Relaxed structures: I41/amd TiO2(101) on Fm-3m K2Pt(110)

4 cells of TiO2(101) on 2 of K2Pt(110), with [010] along [001]; the film is strained by +3.5% and −1.0% in the plane and −1.0% along its normal. The learned potential PET-MAD placed the film on the substrate, for up to three pairs of terminations. DFT then relaxed up to 6 Å on each side of the interface, with the rest of the substrate held and the rest of the film rigid, and the same atoms of each slab alone.

The interface (36 K, 96 O, 18 Pt and 48 Ti atoms), relaxed in r2SCAN+rVV10:
198
Lattice="0 7.4952 0 -10.5998 0 0 0 0 56" pbc="T T F"
K -7.948 1.771 6.648
K -2.648 1.771 6.648
K -7.949 5.721 6.652
K -2.649 5.721 6.652
Pt -5.306 7.491 6.806
Pt -0.006 7.491 6.806
Pt -7.955 3.746 9.227
Pt -2.655 3.746 9.227
K -5.302 1.88 9.327
K -0.002 1.88 9.327
K -5.3 5.613 9.332
K 0 5.613 9.332
Pt -5.3 0 11.939
Pt 0 0 11.939
K -7.95 1.874 11.939
K -2.65 1.874 11.939
K -7.95 5.621 11.939
K -2.65 5.621 11.939
K -5.3 1.874 14.589
K 0 1.874 14.589
Pt -7.95 3.748 14.589
Pt -2.65 3.748 14.589
K -5.3 5.621 14.589
K 0 5.621 14.589
Pt -5.3 0 17.239
Pt 0 0 17.239
K -7.95 1.874 17.239
K -2.65 1.874 17.239
K -7.95 5.621 17.239
K -2.65 5.621 17.239
K -5.3 1.874 19.889
K 0 1.874 19.889
Pt -7.95 3.748 19.889
Pt -2.65 3.748 19.889
K -5.3 5.621 19.889
K 0 5.621 19.889
Pt -5.3 0 22.539
Pt 0 0 22.539
K -7.95 1.874 22.539
K -2.65 1.874 22.539
K -7.95 5.621 22.539
K -2.65 5.621 22.539
K -5.35 2.106 24.994
K -0.051 5.404 25.009
Pt -7.937 3.859 25.138
K -10.532 1.744 25.245
Pt -2.636 3.644 25.151
K -5.24 5.758 25.248
Pt -5.399 1.073 27.888
K -2.389 1.129 27.936
K -7.7 6.483 27.946
Pt -0.106 6.517 27.883
K -8.273 2.852 28.144
K -2.969 4.749 28.143
O -7.644 0.941 29.702
O -2.345 6.669 29.7
O -2.183 2.894 29.75
O -7.483 4.712 29.75
Ti -5.825 0.968 30.239
Ti -0.528 6.636 30.239
O -0.069 1.039 30.372
O -5.337 2.902 30.42
O -0.039 4.702 30.423
O -5.37 6.564 30.379
Ti -0.582 2.86 30.667
Ti -5.881 4.743 30.668
O -9.151 2.87 31.028
O -3.849 4.735 31.027
O -3.898 1.004 31.054
O -9.197 6.601 31.051
Ti -8.717 0.972 31.216
Ti -3.48 2.851 31.23
Ti -8.781 4.753 31.231
Ti -3.417 6.632 31.215
O -6.909 0.984 32.014
O -1.608 6.615 32.013
O -1.584 2.83 32.126
O -6.885 4.763 32.127
O -9.114 1.015 33.16
O -3.794 2.898 33.151
O -9.094 4.715 33.151
O -3.813 6.597 33.159
Ti -7.267 0.991 33.884
Ti -1.967 6.612 33.884
Ti -1.967 2.862 34.019
Ti -7.266 4.74 34.019
O -1.558 0.986 34.128
O -6.843 2.865 34.118
O -1.543 4.735 34.116
O -6.857 6.613 34.128
O -5.337 0.998 34.559
O -0.059 2.868 34.599
O -5.359 4.737 34.598
O -0.037 6.606 34.559
Ti -10.243 0.99 34.741
Ti -4.943 2.864 34.741
Ti -10.243 4.738 34.741
Ti -4.943 6.612 34.741
O -8.391 0.975 35.497
O -3.091 2.849 35.497
O -8.391 4.722 35.497
O -3.091 6.596 35.497
O -10.56 1.009 36.647
O -5.26 2.882 36.647
O -10.56 4.756 36.647
O -5.26 6.63 36.647
Ti -8.712 0.992 37.4
Ti -3.413 2.866 37.4
Ti -8.712 4.74 37.4
Ti -3.413 6.614 37.4
O -2.997 0.991 37.571
O -8.297 2.864 37.571
O -2.997 4.738 37.571
O -8.297 6.612 37.571
O -6.802 0.993 38.057
O -1.502 2.867 38.057
O -6.802 4.74 38.057
O -1.502 6.614 38.057
Ti -1.091 0.99 38.223
Ti -6.391 2.864 38.223
Ti -1.091 4.738 38.223
Ti -6.391 6.612 38.223
O -9.839 0.975 38.979
O -4.54 2.849 38.979
O -9.839 4.722 38.979
O -4.54 6.596 38.979
O -1.408 1.009 40.129
O -6.708 2.882 40.129
O -1.408 4.756 40.129
O -6.708 6.63 40.129
Ti -10.16 0.992 40.882
Ti -4.861 2.866 40.882
Ti -10.16 4.74 40.882
Ti -4.861 6.614 40.882
O -4.445 0.991 41.052
O -9.745 2.864 41.052
O -4.445 4.738 41.052
O -9.745 6.612 41.052
O -8.25 0.993 41.539
O -2.95 2.867 41.539
O -8.25 4.74 41.539
O -2.95 6.614 41.539
Ti -2.539 0.99 41.705
Ti -7.839 2.864 41.705
Ti -2.539 4.738 41.705
Ti -7.839 6.612 41.705
O -0.688 0.975 42.461
O -5.987 2.849 42.461
O -0.688 4.722 42.461
O -5.987 6.596 42.461
O -2.856 1.009 43.611
O -8.156 2.882 43.611
O -2.856 4.756 43.611
O -8.156 6.63 43.611
Ti -1.009 0.992 44.363
Ti -6.308 2.866 44.363
Ti -1.009 4.74 44.363
Ti -6.308 6.614 44.363
O -5.893 0.991 44.534
O -0.594 2.864 44.534
O -5.893 4.738 44.534
O -0.594 6.612 44.534
O -9.692 0.993 44.968
O -4.392 2.867 44.968
O -9.692 4.741 44.968
O -4.392 6.614 44.968
Ti -3.951 0.987 45.127
Ti -9.251 2.861 45.127
Ti -3.951 4.735 45.127
Ti -9.251 6.609 45.127
O -2.18 0.988 45.953
O -7.48 2.862 45.953
O -2.18 4.735 45.953
O -7.48 6.609 45.953
O -4.415 0.993 47.018
O -9.715 2.867 47.018
O -4.415 4.74 47.018
O -9.715 6.614 47.018
O -7.422 0.991 48.037
Ti -2.557 0.992 47.986
Ti -7.857 2.866 47.986
O -2.122 2.865 48.037
O -7.422 4.739 48.037
Ti -2.557 4.74 47.986
Ti -7.857 6.614 47.986
O -2.122 6.613 48.037
Ti -5.398 0.99 48.504
Ti -0.098 2.864 48.504
Ti -5.398 4.738 48.504
Ti -0.098 6.612 48.504
O -0.644 0.991 48.716
O -5.944 2.865 48.716
O -0.644 4.739 48.716
O -5.944 6.613 48.716
O -3.793 0.993 49.372
O -9.093 2.866 49.372
O -3.793 4.74 49.372
O -9.093 6.614 49.372

The strained slab of I41/amd TiO2(101) alone (96 O and 48 Ti atoms), relaxed in r2SCAN+rVV10:
144
Lattice="0 7.4952 0 -10.5998 0 0 0 0 33.6" pbc="T T F"
O -7.48 0.993 6.981
O -2.172 2.87 6.975
O -7.481 4.746 6.982
O -2.181 6.616 6.981
O -0.017 0.994 7.644
O -5.32 2.869 7.644
O -0.018 4.741 7.646
O -5.319 6.616 7.65
Ti -5.878 0.994 7.832
Ti -0.572 2.867 7.833
Ti -5.879 4.741 7.832
Ti -0.577 6.615 7.831
O -3.845 0.995 8.31
O -9.144 2.869 8.315
O -3.844 4.741 8.311
O -9.146 6.617 8.316
Ti -8.721 0.992 8.376
Ti -3.416 2.867 8.366
Ti -8.722 4.742 8.377
Ti -3.422 6.615 8.375
O -6.841 0.992 9.332
O -1.539 2.861 9.33
O -6.841 4.736 9.333
O -1.539 6.613 9.331
O -9.083 0.996 10.398
O -3.782 2.87 10.397
O -9.084 4.745 10.399
O -3.783 6.617 10.397
Ti -7.321 0.991 11.223
Ti -2.022 2.866 11.22
Ti -7.32 4.738 11.223
Ti -2.021 6.614 11.222
O -1.572 0.99 11.38
O -6.872 2.863 11.382
O -1.571 4.737 11.378
O -6.871 6.611 11.38
O -5.359 0.992 11.835
O -0.059 2.866 11.834
O -5.359 4.74 11.836
O -0.06 6.614 11.835
Ti -10.265 0.99 11.989
Ti -4.965 2.864 11.989
Ti -10.265 4.737 11.989
Ti -4.965 6.611 11.989
O -8.413 0.974 12.745
O -3.113 2.848 12.745
O -8.413 4.722 12.745
O -3.113 6.596 12.745
O -10.582 1.008 13.895
O -5.282 2.882 13.895
O -10.582 4.756 13.895
O -5.282 6.63 13.895
Ti -8.734 0.992 14.647
Ti -3.434 2.865 14.647
Ti -8.734 4.739 14.647
Ti -3.434 6.613 14.647
O -3.019 0.99 14.818
O -8.319 2.864 14.818
O -3.019 4.738 14.818
O -8.319 6.612 14.818
O -6.824 0.992 15.305
O -1.524 2.866 15.305
O -6.824 4.74 15.305
O -1.524 6.614 15.305
Ti -1.113 0.99 15.471
Ti -6.413 2.864 15.471
Ti -1.113 4.737 15.471
Ti -6.413 6.611 15.471
O -9.861 0.974 16.227
O -4.561 2.848 16.227
O -9.861 4.722 16.227
O -4.561 6.596 16.227
O -1.43 1.008 17.377
O -6.73 2.882 17.377
O -1.43 4.756 17.377
O -6.73 6.63 17.377
Ti -10.182 0.992 18.129
Ti -4.882 2.865 18.129
Ti -10.182 4.739 18.129
Ti -4.882 6.613 18.129
O -4.467 0.99 18.3
O -9.767 2.864 18.3
O -4.467 4.738 18.3
O -9.767 6.612 18.3
O -8.272 0.992 18.787
O -2.972 2.866 18.787
O -8.272 4.74 18.787
O -2.972 6.614 18.787
Ti -2.561 0.99 18.953
Ti -7.861 2.864 18.953
Ti -2.561 4.737 18.953
Ti -7.861 6.611 18.953
O -0.709 0.974 19.708
O -6.009 2.848 19.708
O -0.709 4.722 19.708
O -6.009 6.596 19.708
O -2.878 1.008 20.858
O -8.178 2.882 20.858
O -2.878 4.756 20.858
O -8.178 6.63 20.858
Ti -1.03 0.992 21.611
Ti -6.33 2.865 21.611
Ti -1.03 4.739 21.611
Ti -6.33 6.613 21.611
O -5.915 0.99 21.782
O -0.615 2.864 21.782
O -5.915 4.738 21.782
O -0.615 6.612 21.782
O -9.714 0.993 22.215
O -4.414 2.866 22.215
O -9.714 4.74 22.215
O -4.414 6.614 22.215
Ti -3.973 0.987 22.375
Ti -9.273 2.861 22.375
Ti -3.973 4.735 22.375
Ti -9.273 6.608 22.375
O -2.202 0.987 23.201
O -7.502 2.861 23.201
O -2.202 4.735 23.201
O -7.502 6.609 23.201
O -4.437 0.992 24.265
O -9.737 2.866 24.265
O -4.437 4.74 24.265
O -9.737 6.614 24.265
Ti -2.578 0.992 25.234
Ti -7.878 2.866 25.234
Ti -2.578 4.74 25.234
Ti -7.878 6.613 25.234
O -7.444 0.991 25.284
O -2.144 2.865 25.284
O -7.444 4.739 25.284
O -2.144 6.612 25.284
Ti -5.42 0.99 25.752
Ti -0.12 2.864 25.752
Ti -5.42 4.738 25.752
Ti -0.12 6.611 25.752
O -0.666 0.991 25.964
O -5.966 2.865 25.964
O -0.666 4.739 25.964
O -5.966 6.612 25.964
O -3.815 0.992 26.62
O -9.115 2.866 26.62
O -3.815 4.74 26.62
O -9.115 6.614 26.62
